Relaxed structures from a DFT study of an O vacancy near the interface of amorphous SiO2 on amorphous InGaZnO4

They can include metastable forms and reference structures, such as a clean host or a free molecule. Learned potentials proposed many of the starting structures, and made any amorphous part.

A periodic cell (Ga20In20O149Si35Zn20, charge +2), relaxed in r2SCAN:
244
Lattice="11 0 0 0 11 0 0 0 26.3236" pbc="T T T"
Si 9.327 10.084 0.143
O 4.751 10.27 0.08
O 7.636 9.971 0.227
O 6.732 1.885 0.402
O 9.794 0.546 0.497
O 1.571 7.46 0.514
Zn 8.852 2.14 0.574
O 4.658 3.743 0.565
Zn 0.469 5.776 0.575
Ga 6.275 0.154 0.731
O 2.162 2.49 0.728
O 2.094 10.397 0.813
In 5.421 5.789 0.917
O 9.565 6.007 1.003
O 6.651 7.464 1.159
O 10.02 9.03 1.196
Zn 3.019 3.872 1.947
In 8.639 7.562 1.882
Ga 0.931 8.727 1.875
In 1.883 0.991 2.18
O 9.093 3.214 2.166
O 1.083 4.729 2.196
O 6.026 10.799 2.5
O 4.307 5.412 2.67
Zn 4.591 9.386 2.678
O 2.716 8.459 2.834
Ga 10.718 3.613 2.865
O 10.986 7.482 3.085
O 0.725 10.257 3.143
O 6.014 2.853 3.176
O 3.483 10.936 3.345
O 0.523 2.053 3.413
O 3.166 2.549 3.427
Zn 7.864 2.483 3.405
Zn 3.669 6.991 3.736
O 8.16 8.549 3.66
Ga 5.548 4.52 3.778
Zn 7.397 10.289 3.83
O 7.008 5.64 3.9
Zn 0.826 5.914 3.868
In 5.015 1.219 3.985
O 8.549 0.837 4.196
Ga 2.231 9.83 4.155
O 5.134 8.235 4.264
O 10.369 4.533 4.507
In 10.625 0.604 4.641
Zn 6.838 7.422 4.838
In 9.959 8.171 4.764
O 2.42 6.136 4.941
Ga 2.484 2.201 5.11
In 8.409 4.954 5.335
O 6.181 10.917 5.284
O 1.709 0.55 5.438
O 4.755 4.583 5.449
O 7.292 3.185 5.604
O 2.615 9.004 5.716
O 10.479 9.853 5.761
O 4.186 1.872 5.878
O 8.582 6.965 5.853
Zn 5.042 9.319 5.948
O 0.176 7.005 6.101
In 7.888 1.22 6.293
O 10.07 1.851 6.311
O 1.84 3.531 6.308
Zn 10.826 3.647 6.311
Ga 3.14 4.969 6.275
Ga 1.883 7.508 6.506
Ga 5.657 3.542 6.717
O 6.218 7.989 6.977
O 9.413 4.793 7.309
In 1.966 10.471 7.272
Ga 4.483 0.967 7.538
O 2.969 6.353 7.465
Ga 9.973 6.652 7.484
O 4.231 10.146 7.543
O 6.104 1.844 7.554
Zn 10.001 9.844 7.621
O 8.122 10.588 7.594
O 6.559 4.946 7.676
O 3.977 3.873 7.888
Ga 7.511 8.868 7.928
O 1.547 8.611 8.181
O 2.756 1.248 8.274
Zn 10.318 1.644 8.317
Zn 5.672 6.625 8.338
O 9.203 8.147 8.293
Ga 2.326 3.038 8.371
O 8.47 2.262 8.471
O 0.274 10.978 8.514
Ga 7.967 4.071 8.551
O 0.504 3.23 8.774
O 0.305 6.179 8.797
Ga 6.835 1.474 9.299
In 2.244 6.973 9.401
O 4.341 7.617 9.464
O 5.084 0.672 9.637
Zn 4.772 4.142 9.745
Ga 10.762 4.69 9.667
O 6.868 9.102 9.662
In 4.773 9.585 9.671
O 6.534 3.304 9.87
O 8.92 4.753 10.023
Zn 0.857 9.662 10.004
O 3.002 3.056 10.248
O 6.318 6.16 10.427
O 3.497 5.561 10.573
In 3.262 1.112 10.676
O 2.78 10.141 10.666
O 7.642 0.792 10.813
In 8.366 9.82 10.897
O 1.347 8.009 11.101
O 10.371 10.433 11.084
Ga 7.934 5.845 11.239
O 0.543 4.967 11.329
Ga 4.787 6.764 11.268
In 7.703 2.786 11.631
Zn 2.382 4.317 11.564
O 9.053 7.201 11.729
O 9.662 2.427 11.917
O 4.718 8.526 11.997
Ga 10.626 0.881 12.216
O 5.764 2.517 12.4
In 0.136 6.872 12.391
O 7.537 4.652 12.6
O 1.017 2.043 12.691
Zn 10.848 3.7 12.701
In 2.661 9.007 12.671
O 3.603 0.964 12.758
O 7.557 9.469 12.803
O 4.549 5.8 13.079
Si 5.044 1.429 13.379
O 2.163 6.965 13.435
O 2.452 4.301 13.52
Zn 8.489 7.888 13.505
Ga 5.736 9.128 13.483
O 9.821 0.041 13.704
O 5.902 0.098 13.653
O 10.378 5.287 13.718
O 1.272 10.16 13.702
Zn 7.853 0.162 13.817
In 5.822 4.205 13.796
O 10.37 8.335 13.814
Si 3.121 5.76 13.937
In 2.449 2.221 14.19
O 6.631 7.644 14.314
Si 10.812 9.822 14.28
O 7.837 2.069 14.414
O 4.085 9.206 14.489
O 4.612 2.447 14.585
Si 9.83 5.437 15.223
O 8.651 6.551 15.341
Si 8.841 2.496 15.521
O 6.414 5.142 15.465
O 3.47 5.739 15.517
Si 6.992 6.618 15.542
O 9.209 3.995 15.707
O 10.469 9.965 15.881
O 1.866 2.004 16.078
Si 4.075 9.677 16.059
O 0.062 5.735 16.182
O 5.424 10.554 16.265
O 9.719 1.501 16.363
O 2.779 10.555 16.433
O 7.929 10.725 16.535
Si 9.534 10.897 16.797
O 6.635 7.316 16.948
O 4.399 3.749 16.986
Si 3.614 5.151 17.033
O 4.227 8.445 17.08
Si 2.432 0.976 17.175
Si 6.51 0.175 17.258
O 6.323 1.804 17.282
O 2.118 4.968 17.635
Si 0.604 5.533 17.687
Si 5.293 7.496 17.85
O 3.798 1.433 17.945
Si 4.967 2.547 17.892
O 4.494 6.104 18.001
O 1.304 0.786 18.308
O 0.571 7.014 18.331
O 9.919 10.71 18.331
O 10.62 4.53 18.494
O 6.445 10.623 18.765
Si 10.949 0.672 19.162
O 10.126 2.059 19.29
O 5.829 8.113 19.252
O 5.381 3.107 19.352
O 2.623 8.093 19.632
Si 10.389 3.57 19.783
Si 1.171 7.389 19.774
Si 5.898 9.612 19.909
O 4.369 9.935 20.332
O 3.172 4.035 20.399
O 0.293 0.053 20.595
Si 4.75 3.845 20.643
O 1.348 6.015 20.594
O 0.199 8.416 20.553
O 0.718 3.491 20.679
O 9.158 4.112 20.701
O 5.337 5.341 20.866
Si 3.367 8.803 20.894
Si 1.825 4.564 21.095
O 6.765 9.755 21.25
Si 0.658 9.717 21.422
O 4.101 7.626 21.745
O 2.236 9.566 21.758
O 5 2.969 21.975
Si 5.068 6.375 22.085
Si 8.855 3.96 22.288
O 6.522 6.949 22.439
O 7.565 3.031 22.524
O 1.98 4.676 22.688
O 10.899 9.777 22.821
Si 6.804 10.354 22.78
O 6.117 0.816 22.861
O 8.941 8.027 22.872
Si 6.136 2.414 22.98
O 10.195 3.406 22.999
O 8.577 5.397 23.046
O 8.388 10.597 23.078
Si 7.892 6.872 23.247
O 4.423 5.524 23.335
Si 9.467 9.461 23.448
Si 2.968 5.025 23.901
O 6.144 9.362 23.85
O 5.787 2.874 24.501
Si 10.594 3.412 24.574
O 2.397 6.311 24.721
O 0.755 2.319 24.818
O 2.998 3.662 24.794
O 7.606 6.912 24.854
O 9.681 9.42 25.037
O 3.004 0.893 25.14
O 2.844 9.058 25.071
O 10.927 4.899 25.181
O 9.148 3.144 25.307
Si 2.261 2.341 25.429
In 8.729 5.242 25.634
In 6.208 8.443 25.646
Si 2.772 7.547 25.702
Si 3.154 10.441 25.899
Si 5.958 3.201 26.076
O 4.327 7.267 26.185
O 6.895 4.533 26.312

A periodic cell (Ga20In20O149Si35Zn20, charge +1, net moment 1 μB), relaxed in r2SCAN:
244
Lattice="11 0 0 0 11 0 0 0 26.3236" pbc="T T T"
Si 9.316 10.1 0.126
O 4.752 10.302 0.068
O 7.624 9.983 0.198
O 6.719 1.905 0.41
O 9.765 0.566 0.487
O 1.544 7.487 0.526
Zn 8.835 2.165 0.612
O 4.643 3.759 0.581
Zn 0.444 5.795 0.593
Ga 6.277 0.171 0.741
O 2.158 2.518 0.741
O 2.103 10.439 0.823
In 5.401 5.809 0.927
O 9.537 6.033 1.002
O 6.631 7.486 1.164
O 10.001 9.044 1.184
In 8.622 7.584 1.901
Ga 0.911 8.732 1.904
Zn 3.002 3.888 1.98
In 1.888 1.014 2.203
O 9.049 3.237 2.2
O 1.058 4.74 2.205
O 6.043 10.795 2.505
O 4.302 5.415 2.685
Zn 4.605 9.387 2.7
O 2.707 8.465 2.841
Ga 10.689 3.62 2.879
O 10.962 7.489 3.1
O 0.729 10.261 3.146
O 6.003 2.848 3.184
O 3.498 10.94 3.347
O 0.47 2.038 3.372
Zn 7.858 2.487 3.477
O 3.147 2.553 3.458
Zn 3.66 6.998 3.747
O 8.156 8.548 3.688
Ga 5.548 4.516 3.792
O 7.009 5.633 3.927
Zn 0.806 5.915 3.889
Zn 7.396 10.289 3.867
In 5.026 1.213 4.016
O 8.548 0.827 4.239
Ga 2.237 9.842 4.161
O 5.129 8.23 4.265
O 10.357 4.541 4.519
In 10.632 0.605 4.659
In 9.951 8.164 4.804
O 2.412 6.138 4.943
Zn 6.824 7.41 4.871
Ga 2.536 2.211 5.169
O 6.163 10.9 5.298
O 1.737 0.563 5.426
In 8.392 4.949 5.389
O 4.761 4.579 5.461
O 7.285 3.157 5.605
O 2.64 9.008 5.718
O 10.567 9.835 5.771
O 4.236 1.884 5.933
O 8.577 6.966 5.882
Zn 5.026 9.314 5.968
O 0.18 6.992 6.133
O 10.092 1.865 6.311
O 1.858 3.547 6.315
Zn 10.851 3.661 6.32
Ga 3.15 4.977 6.285
In 7.901 1.225 6.354
Ga 1.889 7.517 6.508
Ga 5.64 3.511 6.742
O 6.201 7.943 6.952
O 9.432 4.77 7.313
In 1.994 10.481 7.264
O 3 6.375 7.452
Ga 10.001 6.616 7.539
O 8.167 10.505 7.498
Ga 4.511 0.965 7.646
O 6.134 1.831 7.631
Zn 10.035 9.818 7.635
O 4.239 10.145 7.575
O 6.582 4.912 7.682
O 4 3.892 7.911
Ga 7.518 8.82 7.877
O 1.562 8.607 8.185
O 2.76 1.248 8.278
Zn 10.358 1.652 8.309
O 9.212 8.121 8.317
Ga 2.374 3.039 8.431
Zn 5.661 6.601 8.362
O 8.493 2.216 8.485
O 0.31 10.986 8.479
Ga 7.969 4.028 8.595
O 0.544 3.222 8.79
O 0.333 6.134 8.832
Ga 6.843 1.464 9.426
In 2.27 6.937 9.398
O 4.341 7.611 9.487
O 6.837 9.085 9.595
O 5.071 0.68 9.708
Ga 10.769 4.641 9.722
In 4.754 9.587 9.715
Zn 4.83 4.103 9.811
O 6.614 3.296 9.936
O 8.928 4.83 9.986
Zn 0.911 9.608 9.953
O 3.102 3.044 10.256
O 6.28 6.112 10.432
O 3.476 5.545 10.571
O 2.81 10.101 10.713
In 3.147 1.107 10.836
O 7.754 0.741 10.884
In 8.359 9.628 10.86
O 10.321 10.297 10.891
O 1.377 7.989 11.092
Ga 7.911 5.829 11.238
Ga 4.763 6.72 11.307
O 0.535 4.926 11.373
Zn 2.399 4.261 11.576
O 9.826 2.562 11.651
O 8.993 7.248 11.682
Ga 10.542 0.878 11.797
In 7.758 2.747 11.792
O 4.755 8.493 12.025
O 1.255 1.564 12.053
O 5.733 2.478 12.343
In 0.13 6.863 12.332
O 7.527 4.673 12.626
In 2.696 8.922 12.684
Zn 10.84 3.736 12.841
O 7.597 9.454 12.792
O 3.688 0.898 12.903
O 4.471 5.704 13.076
O 2.132 6.938 13.425
O 9.955 0.124 13.459
Si 5.12 1.47 13.477
O 2.278 4.236 13.491
Zn 8.511 7.877 13.529
Ga 5.756 9.183 13.502
Zn 7.927 0.201 13.634
O 5.979 0.104 13.684
O 10.299 5.428 13.693
O 10.425 8.417 13.66
O 1.373 10.22 13.809
In 5.82 4.193 13.872
Si 3.014 5.65 13.911
In 1.989 1.4 13.994
O 8.115 2.114 14.026
Si 10.812 9.893 14.163
O 6.612 7.719 14.342
O 4.07 9.239 14.486
O 4.91 2.469 14.706
Si 9.338 2.581 14.963
Si 9.764 5.48 15.214
O 8.627 6.65 15.352
O 6.36 5.248 15.493
O 3.373 5.704 15.492
O 9.112 4.041 15.596
Si 6.96 6.7 15.571
O 10.346 10.008 15.72
O 1.925 1.963 15.887
O 9.797 1.552 16.11
Si 4.053 9.698 16.06
O 0.008 5.751 16.177
O 5.379 10.59 16.28
O 2.735 10.556 16.43
O 7.892 10.846 16.462
Si 9.497 0.032 16.64
O 4.37 3.78 17.004
Si 3.554 5.154 17.009
O 6.606 7.39 16.984
Si 2.414 1.018 17.105
O 4.181 8.471 17.083
Si 6.494 0.224 17.239
O 6.273 1.824 17.349
O 2.065 4.956 17.639
Si 0.561 5.549 17.672
O 3.736 1.477 17.923
Si 4.927 2.574 17.895
Si 5.239 7.517 17.855
O 4.425 6.133 17.97
O 1.246 0.942 18.209
O 9.905 10.812 18.172
O 0.566 7.035 18.311
O 10.562 4.587 18.512
O 6.458 10.591 18.728
Si 10.901 0.742 19.059
O 10.062 2.106 19.277
O 5.747 8.115 19.279
O 5.311 3.123 19.375
O 2.601 8.124 19.626
Si 10.323 3.611 19.781
Si 1.152 7.409 19.756
Si 5.867 9.632 19.888
O 4.339 9.987 20.315
O 3.107 4.029 20.431
O 0.263 0.062 20.465
O 0.164 8.43 20.524
O 1.329 6.049 20.598
O 0.644 3.533 20.694
Si 4.691 3.873 20.653
O 9.099 4.14 20.72
O 5.25 5.385 20.855
Si 3.335 8.856 20.879
Si 1.767 4.589 21.109
O 6.722 9.777 21.243
Si 0.608 9.761 21.35
O 2.184 9.625 21.717
O 4.066 7.693 21.757
O 4.968 3.021 21.998
Si 5.017 6.422 22.076
Si 8.817 3.98 22.307
O 6.489 6.959 22.427
O 7.533 3.047 22.556
O 1.922 4.711 22.704
O 10.825 9.855 22.736
Si 6.745 10.371 22.773
O 6.061 0.837 22.851
O 8.905 8.055 22.869
Si 6.095 2.435 22.991
O 10.157 3.427 23.02
O 8.544 5.421 23.065
O 8.324 10.62 23.094
Si 7.854 6.9 23.246
O 4.372 5.573 23.33
Si 9.431 9.5 23.425
O 6.085 9.373 23.838
Si 2.925 5.066 23.905
O 5.749 2.878 24.517
Si 10.571 3.439 24.593
O 2.36 6.353 24.728
O 0.741 2.353 24.834
O 2.973 3.706 24.803
O 7.571 6.946 24.853
O 9.695 9.461 25.01
O 2.995 0.931 25.142
O 2.828 9.092 25.085
O 10.905 4.931 25.186
O 9.135 3.17 25.341
Si 2.25 2.377 25.443
In 8.702 5.273 25.634
In 6.175 8.471 25.648
Si 2.746 7.58 25.716
Si 3.15 10.48 25.905
Si 5.938 3.217 26.087
O 4.3 7.288 26.198
O 6.868 4.559 26.3

A periodic cell (Ga20In20O149Si35Zn20), relaxed in r2SCAN:
244
Lattice="11 0 0 0 11 0 0 0 26.3236" pbc="T T T"
O 4.781 10.297 0.032
Si 9.341 10.087 0.106
O 7.647 9.968 0.179
O 6.726 1.889 0.395
O 9.78 0.555 0.47
O 1.547 7.471 0.542
Zn 8.838 2.148 0.622
O 4.651 3.75 0.587
Zn 0.453 5.768 0.595
Ga 6.297 0.152 0.739
O 2.163 2.503 0.738
O 2.15 10.447 0.826
In 5.411 5.8 0.955
O 9.549 6.019 0.993
O 6.652 7.47 1.151
O 10.03 9.024 1.154
In 8.651 7.577 1.894
Ga 0.903 8.696 1.94
Zn 2.994 3.865 1.986
In 1.896 0.995 2.216
O 9.037 3.201 2.216
O 1.044 4.705 2.208
O 6.041 10.757 2.493
O 4.278 5.387 2.688
Zn 4.59 9.363 2.71
Ga 10.674 3.582 2.901
O 2.684 8.437 2.861
O 10.939 7.461 3.131
O 0.74 10.25 3.131
O 5.994 2.798 3.177
O 0.465 2.004 3.389
O 3.499 10.902 3.366
O 3.143 2.52 3.46
Zn 7.86 2.482 3.532
O 8.18 8.554 3.648
Ga 5.529 4.466 3.782
Zn 3.627 6.964 3.764
O 7.001 5.565 3.871
Zn 0.784 5.872 3.889
Zn 7.4 10.272 3.87
In 5.031 1.17 4.026
O 5.113 8.187 4.246
Ga 2.221 9.824 4.195
O 8.556 0.794 4.251
O 10.332 4.524 4.523
In 10.636 0.547 4.673
Zn 6.804 7.378 4.754
In 9.916 8.083 4.868
O 2.376 6.108 4.959
Ga 2.551 2.175 5.183
O 6.15 10.848 5.295
O 1.765 0.519 5.429
In 8.352 4.957 5.429
O 4.753 4.547 5.453
O 7.299 3.113 5.589
O 2.66 8.946 5.728
O 10.7 9.737 5.738
O 8.436 6.984 5.82
O 4.26 1.862 5.942
Zn 5.038 9.26 5.987
O 0.13 6.901 6.246
O 10.102 1.829 6.302
O 1.856 3.511 6.307
Zn 10.849 3.633 6.317
Ga 3.149 4.937 6.299
In 7.916 1.18 6.379
Ga 1.859 7.47 6.519
Ga 5.636 3.463 6.737
O 6.159 7.902 6.983
O 9.434 4.736 7.302
O 8.28 10.349 7.298
In 2.054 10.425 7.276
O 2.973 6.329 7.463
O 6.165 1.791 7.65
O 6.608 4.868 7.636
Zn 10.127 9.693 7.614
O 4.255 10.117 7.592
Ga 4.545 0.933 7.674
Ga 10.136 6.473 7.78
Ga 7.563 8.733 7.81
O 4.009 3.865 7.903
O 1.53 8.534 8.193
O 2.8 1.22 8.29
Zn 10.387 1.586 8.285
O 9.243 8.017 8.346
Zn 5.664 6.57 8.37
O 0.359 10.938 8.413
O 8.507 2.145 8.49
Ga 2.387 3.004 8.455
Ga 7.992 3.99 8.572
O 0.557 3.134 8.793
O 0.38 5.917 9.045
In 2.279 6.875 9.428
Ga 6.873 1.443 9.512
O 4.33 7.599 9.49
O 6.901 9.149 9.515
O 5.123 0.656 9.742
Zn 4.844 4.076 9.831
In 4.81 9.557 9.753
O 6.645 3.301 9.908
O 8.928 4.888 9.93
Ga 10.747 4.347 9.976
Zn 0.965 9.603 9.962
O 3.137 3.038 10.253
O 6.301 6.164 10.379
O 3.533 5.52 10.601
O 2.86 10.083 10.715
O 10.309 10.312 10.718
In 8.467 9.406 10.816
In 3.167 1.096 10.855
O 7.829 0.779 11.001
O 1.407 7.982 11.09
Ga 7.934 5.902 11.173
O 9.902 2.712 11.275
Ga 4.793 6.734 11.317
O 0.595 4.837 11.537
Ga 10.489 0.96 11.557
Zn 2.478 4.232 11.625
O 9.009 7.325 11.603
O 1.248 1.483 11.838
In 7.834 2.885 11.758
O 4.79 8.524 12.005
O 5.753 2.586 12.311
In 0.193 6.848 12.337
O 7.563 4.794 12.592
In 2.715 8.964 12.697
O 7.588 9.441 12.705
O 3.632 1.128 12.946
Zn 10.905 3.689 13.04
O 4.575 5.804 13.096
O 9.959 0.183 13.231
Zn 7.887 0.329 13.172
O 2.195 6.969 13.42
O 5.951 0.165 13.533
Si 5.129 1.577 13.455
O 2.456 4.267 13.531
Zn 8.543 7.928 13.545
O 10.439 8.484 13.52
Ga 5.786 9.246 13.481
O 10.255 5.547 13.673
O 1.368 10.294 13.749
O 8.225 2.174 13.824
In 1.785 1.566 13.884
In 5.922 4.252 13.889
Si 3.117 5.712 13.92
Si 10.787 9.98 14.001
O 6.663 7.838 14.402
O 4.088 9.293 14.465
O 5.113 2.522 14.742
Si 9.503 2.641 14.74
Si 9.743 5.501 15.198
O 8.653 6.71 15.399
O 9.089 4.047 15.481
O 6.366 5.351 15.507
O 3.426 5.805 15.51
O 10.254 10.056 15.537
Si 6.993 6.788 15.608
O 2.02 2.003 15.815
O 9.826 1.594 15.941
Si 4.072 9.759 16.04
O 0.007 5.714 16.162
O 5.386 10.677 16.235
Si 9.496 0.107 16.505
O 2.742 10.573 16.453
O 7.895 10.903 16.488
Si 2.454 1.074 17.048
O 4.416 3.847 17.001
Si 3.585 5.211 17.008
O 6.646 7.441 17.042
O 4.233 8.531 17.064
Si 6.5 0.282 17.223
O 6.311 1.882 17.368
O 2.091 4.974 17.619
Si 0.575 5.535 17.648
O 3.774 1.524 17.881
Si 4.957 2.624 17.877
Si 5.254 7.569 17.866
O 4.427 6.193 17.992
O 10.003 10.853 18.011
O 1.295 1.068 18.172
O 0.571 7.022 18.294
O 10.592 4.575 18.511
O 6.404 10.63 18.712
Si 10.94 0.764 18.963
O 10.063 2.095 19.261
O 5.726 8.156 19.308
O 5.317 3.156 19.374
O 2.593 8.126 19.623
Si 1.149 7.397 19.739
Si 10.332 3.594 19.768
Si 5.837 9.682 19.885
O 4.309 10.016 20.334
O 0.286 0.029 20.35
O 3.101 4.021 20.441
O 0.147 8.405 20.509
O 1.33 6.042 20.591
O 0.639 3.523 20.705
Si 4.687 3.887 20.651
O 9.102 4.123 20.707
O 5.23 5.405 20.856
Si 3.316 8.866 20.879
Si 1.76 4.584 21.11
O 6.7 9.828 21.239
Si 0.585 9.762 21.292
O 2.149 9.618 21.71
O 4.053 7.711 21.767
O 4.974 3.039 21.998
Si 5.004 6.439 22.078
Si 8.82 3.974 22.294
O 6.482 6.965 22.426
O 7.538 3.04 22.553
O 1.916 4.718 22.707
O 10.774 9.907 22.66
Si 6.717 10.382 22.782
O 6.035 0.848 22.884
O 8.897 8.066 22.853
Si 6.094 2.448 22.996
O 10.152 3.423 23.021
O 8.546 5.424 23.037
O 8.292 10.629 23.118
Si 7.856 6.901 23.232
O 4.365 5.586 23.332
Si 9.418 9.516 23.402
O 6.064 9.361 23.83
Si 2.922 5.067 23.908
O 5.758 2.908 24.517
Si 10.574 3.43 24.591
O 2.361 6.349 24.742
O 0.748 2.347 24.827
O 2.975 3.703 24.802
O 7.582 6.939 24.841
O 9.727 9.468 24.979
O 3.007 0.928 25.125
O 2.834 9.082 25.093
O 10.911 4.924 25.178
O 9.143 3.161 25.349
Si 2.257 2.369 25.44
In 8.704 5.265 25.63
In 6.178 8.461 25.644
Si 2.749 7.574 25.733
Si 3.173 10.479 25.897
Si 5.948 3.213 26.095
O 4.302 7.279 26.217
O 6.88 4.551 26.319

A periodic cell (Ga20In20O149Si35Zn20, charge +2), relaxed in HSE06:
244
Lattice="11 0 0 0 11 0 0 0 26.3236" pbc="T T T"
O 4.746 10.298 0.026
Si 9.307 10.081 0.12
O 7.618 9.97 0.23
O 9.776 0.545 0.437
O 6.712 1.892 0.415
Zn 8.847 2.14 0.529
O 1.559 7.48 0.524
O 4.647 3.752 0.567
Zn 0.437 5.801 0.572
Ga 6.251 0.155 0.72
O 2.146 2.485 0.724
O 2.122 10.418 0.822
In 5.391 5.793 0.913
O 9.532 6.036 0.995
O 6.638 7.452 1.12
O 10.005 9.046 1.184
In 8.609 7.599 1.836
Zn 2.994 3.866 1.95
Ga 0.918 8.73 1.893
O 9.089 3.204 2.134
In 1.876 0.993 2.184
O 1.049 4.73 2.19
O 5.987 10.796 2.487
O 4.294 5.415 2.672
Zn 4.555 9.396 2.716
Ga 10.698 3.605 2.857
O 2.698 8.467 2.856
O 10.977 7.495 3.094
O 0.715 10.268 3.127
O 5.983 2.838 3.214
Zn 7.838 2.481 3.344
O 0.49 2.039 3.395
O 3.124 2.542 3.43
O 3.454 10.942 3.382
O 8.14 8.562 3.613
Ga 5.51 4.508 3.792
Zn 3.638 6.989 3.755
Zn 7.382 10.31 3.809
O 6.979 5.605 3.887
Zn 0.801 5.91 3.861
In 4.988 1.21 4.002
O 8.52 0.864 4.187
Ga 2.192 9.837 4.173
O 5.112 8.23 4.287
O 10.336 4.524 4.496
In 10.59 0.614 4.632
In 9.916 8.158 4.748
Zn 6.827 7.41 4.758
O 2.385 6.133 4.955
Ga 2.45 2.187 5.113
In 8.39 4.962 5.321
O 6.173 10.926 5.276
O 1.656 0.547 5.45
O 4.718 4.574 5.462
O 7.269 3.218 5.646
O 2.549 9.007 5.731
O 10.402 9.857 5.705
O 8.527 6.967 5.798
O 4.139 1.845 5.868
Zn 5.068 9.322 5.974
O 0.13 7.025 6.112
In 7.857 1.244 6.279
O 10.033 1.856 6.303
O 1.809 3.524 6.301
Zn 10.795 3.651 6.305
Ga 3.102 4.964 6.29
Ga 1.84 7.508 6.521
Ga 5.647 3.577 6.738
O 6.204 8.027 7.045
O 9.382 4.824 7.303
In 1.945 10.472 7.284
Ga 4.445 0.983 7.53
O 6.06 1.863 7.549
O 2.897 6.34 7.482
Ga 9.961 6.66 7.506
O 4.203 10.161 7.54
Zn 9.981 9.854 7.573
O 8.111 10.621 7.576
O 6.522 4.96 7.72
O 3.931 3.865 7.888
Ga 7.503 8.917 7.954
O 1.528 8.62 8.197
O 2.726 1.245 8.274
Zn 10.281 1.645 8.309
O 9.181 8.161 8.262
Ga 2.289 3.027 8.381
Zn 5.701 6.667 8.397
O 8.433 2.288 8.464
Ga 7.952 4.091 8.546
O 0.241 10.972 8.502
O 0.471 3.242 8.772
O 0.276 6.192 8.824
Ga 6.793 1.514 9.288
In 2.223 6.993 9.414
O 4.309 7.639 9.495
O 5.056 0.679 9.633
In 4.747 9.6 9.647
Zn 4.724 4.136 9.736
Ga 10.743 4.698 9.684
O 6.857 9.168 9.682
O 6.496 3.323 9.883
O 8.899 4.753 10.026
Zn 0.826 9.68 10.03
O 2.961 3.043 10.254
O 6.32 6.226 10.446
O 3.489 5.568 10.576
In 3.265 1.113 10.695
O 2.766 10.155 10.684
O 7.613 0.847 10.79
In 8.319 9.908 10.933
O 1.327 8.009 11.124
O 10.332 10.474 11.098
Ga 7.924 5.852 11.248
O 0.517 4.959 11.347
Ga 4.768 6.774 11.284
In 7.683 2.808 11.624
Zn 2.365 4.33 11.566
O 9.059 7.171 11.765
O 9.612 2.418 12.007
O 4.686 8.517 12.039
Ga 10.599 0.886 12.274
O 5.778 2.526 12.441
In 0.122 6.865 12.417
O 7.505 4.659 12.592
O 0.986 2.039 12.75
Zn 10.828 3.698 12.731
In 2.642 8.991 12.687
O 3.598 1.009 12.765
O 7.537 9.492 12.823
O 4.536 5.79 13.09
Si 5.037 1.446 13.403
O 2.157 6.955 13.445
O 2.444 4.301 13.524
Zn 8.478 7.901 13.507
Ga 5.717 9.132 13.505
O 9.804 0.013 13.741
O 5.878 0.107 13.675
O 1.256 10.133 13.719
In 5.818 4.216 13.811
O 10.377 5.286 13.753
O 10.359 8.323 13.843
Zn 7.829 0.158 13.911
Si 3.113 5.753 13.949
In 2.444 2.24 14.21
O 6.639 7.663 14.344
Si 10.802 9.805 14.311
O 7.818 2.058 14.502
O 4.08 9.216 14.517
O 4.597 2.467 14.598
Si 9.826 5.437 15.253
O 8.647 6.542 15.369
O 6.406 5.157 15.467
O 3.457 5.725 15.526
Si 8.841 2.495 15.577
Si 6.995 6.624 15.561
O 9.219 3.99 15.739
O 10.46 9.954 15.911
O 1.873 1.986 16.09
Si 4.08 9.682 16.084
O 0.056 5.744 16.209
O 5.426 10.562 16.291
O 9.732 1.496 16.397
O 2.784 10.549 16.468
O 7.928 10.74 16.562
Si 9.535 10.894 16.824
O 4.392 3.753 17.016
Si 3.607 5.155 17.047
O 6.64 7.309 16.971
O 4.24 8.447 17.095
Si 2.43 0.971 17.195
Si 6.506 0.183 17.286
O 6.312 1.807 17.322
O 2.114 4.982 17.651
Si 0.599 5.54 17.708
Si 4.954 2.55 17.92
Si 5.297 7.496 17.863
O 3.788 1.437 17.968
O 4.489 6.111 18.005
O 1.301 0.78 18.325
O 0.557 7.017 18.355
O 9.919 10.706 18.356
O 10.62 4.53 18.509
O 6.444 10.62 18.784
Si 10.951 0.668 19.18
O 10.134 2.056 19.3
O 5.828 8.114 19.264
O 5.359 3.106 19.38
O 2.607 8.107 19.645
Si 10.378 3.568 19.79
Si 1.163 7.394 19.792
Si 5.893 9.609 19.921
O 4.365 9.931 20.343
O 3.149 4.015 20.438
O 0.292 0.051 20.612
O 1.354 6.019 20.601
O 0.194 8.416 20.576
O 0.694 3.505 20.701
Si 4.727 3.837 20.669
O 9.13 4.095 20.688
O 5.303 5.336 20.882
Si 3.356 8.808 20.903
Si 1.806 4.569 21.116
O 6.759 9.761 21.257
Si 0.654 9.717 21.438
O 4.082 7.629 21.75
O 2.232 9.573 21.77
O 4.991 2.964 21.996
Si 5.041 6.376 22.092
Si 8.834 3.962 22.276
O 6.495 6.948 22.441
O 7.552 3.031 22.529
O 1.949 4.696 22.706
O 8.919 8.028 22.846
O 10.892 9.769 22.834
Si 6.804 10.357 22.781
O 6.118 0.816 22.875
Si 6.131 2.412 22.993
O 10.175 3.422 22.989
O 8.558 5.405 23.004
O 8.388 10.599 23.069
Si 7.877 6.871 23.225
O 4.391 5.537 23.343
Si 9.452 9.451 23.437
O 6.155 9.363 23.849
Si 2.941 5.04 23.914
O 5.784 2.87 24.512
Si 10.569 3.447 24.561
O 2.378 6.323 24.741
O 0.726 2.356 24.824
O 2.973 3.676 24.802
O 7.6 6.906 24.831
O 9.64 9.388 25.026
O 2.963 0.905 25.12
O 2.822 9.071 25.073
O 10.888 4.93 25.172
O 9.124 3.18 25.29
Si 2.233 2.352 25.427
In 8.7 5.258 25.641
In 6.196 8.439 25.628
Si 2.755 7.566 25.71
Si 3.145 10.462 25.884
Si 5.945 3.208 26.083
O 4.309 7.28 26.188
O 6.871 4.544 26.316
